Relaxed structures: R-3m NiBr2(0001) on P63mc ZnO(10-10)

3 cells of NiBr2(0001) on 2 of ZnO(10-10), with [01-10] along [1-21-3]; the film is strained by +2.5% and −4.8% in the plane and +1.3% along its normal. The learned potential PET-MAD placed the film on the substrate, for up to three pairs of terminations. DFT then relaxed up to 6 Å on each side of the interface, with the rest of the substrate held and the rest of the film rigid, and the same atoms of each slab alone.

The interface (18 Br, 9 Ni, 32 O and 32 Zn atoms), relaxed in r2SCAN+rVV10:
91
Lattice="3.232 5.2019 0 -3.232 5.2019 0 0 0 51.84" pbc="T T F"
O -1.619 3.217 6.745
O 1.613 3.217 6.745
Zn -1.623 5.027 7.069
Zn 1.609 5.027 7.069
Zn -0.003 2.608 7.547
Zn -0.003 7.809 7.547
O -0.007 0.644 7.674
O -0.007 5.846 7.674
O -0.001 3.235 9.504
O -0.001 8.436 9.504
Zn -0.002 5.194 9.576
Zn -0.002 10.396 9.576
Zn -1.617 2.624 10.421
Zn 1.615 2.625 10.421
O -1.617 5.846 10.453
O 1.615 5.846 10.453
O -1.616 3.228 12.307
O 1.616 3.228 12.307
Zn -1.616 5.204 12.307
Zn 1.616 5.204 12.307
O 0 0.627 13.24
Zn 0 2.603 13.24
O 0 5.829 13.24
Zn 0 7.805 13.24
Zn 0 0.002 15.106
O 0 3.228 15.106
Zn 0 5.204 15.106
O 0 8.43 15.106
Zn -1.616 2.603 16.039
Zn 1.616 2.603 16.039
O -1.616 5.829 16.039
O 1.616 5.829 16.039
O -1.616 3.228 17.905
O 1.616 3.228 17.905
Zn -1.616 5.204 17.905
Zn 1.616 5.204 17.905
O 0 0.627 18.838
Zn 0 2.603 18.838
O 0 5.829 18.838
Zn 0 7.805 18.838
Zn 0 0.002 20.704
O 0 3.228 20.704
Zn 0 5.204 20.704
O 0 8.43 20.704
Zn -1.616 2.603 21.637
Zn 1.616 2.603 21.637
O -1.616 5.829 21.637
O 1.616 5.829 21.637
O -1.613 3.241 23.498
O 1.614 3.241 23.498
Zn -1.617 5.221 23.517
Zn 1.618 5.221 23.517
O 0 0.632 24.438
Zn 0 2.591 24.387
O 0 5.83 24.435
Zn 0 7.79 24.375
O 0 3.227 26.3
O 0 8.44 26.273
Zn 0.001 0.007 26.377
Zn 0.001 5.199 26.369
Zn -1.607 7.639 26.94
Zn 1.607 7.641 26.943
O -1.611 5.806 27.193
O 1.612 5.807 27.192
Br -0.025 1.23 29.929
Br -0.023 4.679 29.911
Br -0.016 8.157 29.872
Ni -2.147 4.691 31.338
Ni 1.08 6.418 31.337
Ni 1.057 2.957 31.358
Br -1.075 2.955 32.787
Br 2.177 4.686 32.775
Br -1.054 6.424 32.775
Br 1.038 2.955 36.054
Br -2.194 4.689 36.054
Br 1.038 6.423 36.054
Ni -1.116 2.955 37.491
Ni 2.116 4.689 37.491
Ni -1.116 6.422 37.491
Br -0.039 1.221 38.928
Br -0.039 4.689 38.928
Br -0.039 8.156 38.928
Br -1.116 2.955 42.203
Br 2.116 4.689 42.203
Br -1.116 6.422 42.203
Ni -0.039 1.221 43.641
Ni -0.039 4.689 43.641
Ni -0.039 8.156 43.641
Br 1.038 2.955 45.078
Br -2.194 4.689 45.078
Br 1.038 6.423 45.078

The strained slab of R-3m NiBr2(0001) alone (18 Br and 9 Ni atoms), relaxed in r2SCAN+rVV10:
27
Lattice="3.232 5.2019 0 -3.232 5.2019 0 0 0 28.8" pbc="T T F"
Br -0.007 1.221 6.813
Br -0.007 4.689 6.813
Br -0.007 8.156 6.813
Ni 1.07 2.955 8.25
Ni -2.162 4.688 8.25
Ni 1.07 6.422 8.25
Br -1.085 2.954 9.688
Br 2.148 4.689 9.688
Br -1.085 6.422 9.688
Br 1.07 2.955 12.963
Br -2.162 4.688 12.963
Br 1.07 6.422 12.963
Ni -1.085 2.954 14.4
Ni 2.148 4.689 14.4
Ni -1.085 6.422 14.4
Br -0.007 1.221 15.837
Br -0.007 4.689 15.837
Br -0.007 8.156 15.837
Br -1.085 2.954 19.113
Br 2.148 4.689 19.113
Br -1.085 6.422 19.113
Ni -0.007 1.221 20.55
Ni -0.007 4.689 20.55
Ni -0.007 8.156 20.55
Br 1.07 2.955 21.987
Br -2.162 4.688 21.987
Br 1.07 6.422 21.987
